Relaxed structures: MoTe2 on Bi2Te3

In the stack, the two sheets are strained by up to about 3% to share a cell.

The stack (Bi18Mo13Te53), relaxed in r2SCAN+rVV10:
84
Lattice="12.9428 0 0 -6.4714 11.2088 0 0 0 28.9114" pbc="T T F"
Te 0.001 0 6.964
Te 4.314 0.001 6.964
Te -2.157 3.735 6.964
Te 2.155 3.736 6.964
Te 6.471 3.736 6.965
Te -4.313 7.474 6.964
Te 0 7.473 6.965
Te 4.314 7.474 6.964
Te 2.158 11.207 6.964
Bi 0.001 2.492 8.705
Bi 4.317 2.49 8.708
Bi 8.628 2.494 8.708
Bi -2.158 6.228 8.708
Bi 2.159 6.226 8.707
Bi 6.47 6.226 8.71
Bi -4.316 9.961 8.706
Bi 0 9.964 8.707
Bi 4.313 9.963 8.706
Te 2.156 1.247 10.783
Te 6.466 1.246 10.775
Te 10.784 1.244 10.782
Te 0.001 4.98 10.78
Te 4.315 4.985 10.773
Te 8.629 4.978 10.771
Te -2.156 8.715 10.778
Te 2.158 8.721 10.778
Te 6.475 8.719 10.777
Bi 4.322 -0.001 12.845
Bi -2.161 3.743 12.84
Bi 2.159 3.738 12.839
Bi 6.475 3.737 12.845
Bi -4.316 7.474 12.845
Bi 4.31 7.467 12.847
Bi 2.157 11.205 12.847
Bi 6.47 11.205 12.832
Bi -0.002 7.476 12.853
Te 0.006 2.5 14.575
Te 4.328 2.484 14.595
Te 8.621 2.503 14.6
Te -2.152 6.233 14.603
Te 2.167 6.234 14.603
Te 6.468 6.223 14.606
Te -4.317 9.945 14.587
Te -0.002 9.958 14.608
Te 4.296 9.965 14.591
Te 5.784 0.465 18.327
Te 9.278 1.307 18.339
Te 3.282 3.051 18.344
Te 6.779 3.905 18.322
Te -2.68 4.757 18.333
Te 0.796 5.624 18.334
Te 4.293 6.494 18.325
Te 7.784 7.362 18.328
Te -1.683 8.222 18.324
Te 1.808 9.077 18.323
Te -0.192 2.174 18.367
Te 5.305 9.942 18.35
Te -4.168 10.82 18.355
Mo 0.314 0.168 20.138
Mo 3.8 1.04 20.121
Mo 7.28 1.894 20.108
Mo 10.756 2.754 20.126
Mo 1.301 3.623 20.128
Mo 4.79 4.484 20.109
Mo 8.273 5.343 20.107
Mo -1.189 6.207 20.109
Mo 2.299 7.066 20.106
Mo 5.79 7.925 20.114
Mo -3.669 8.794 20.114
Mo -0.186 9.656 20.104
Mo 3.299 10.509 20.116
Te 5.791 0.457 21.891
Te 9.266 1.315 21.896
Te -0.191 2.184 21.908
Te 3.3 3.049 21.898
Te 6.781 3.907 21.887
Te -2.681 4.772 21.893
Te 0.805 5.637 21.894
Te 4.291 6.492 21.889
Te 7.779 7.353 21.89
Te -1.679 8.219 21.889
Te 1.801 9.077 21.888
Te 5.286 9.935 21.901
Te -4.162 10.803 21.903
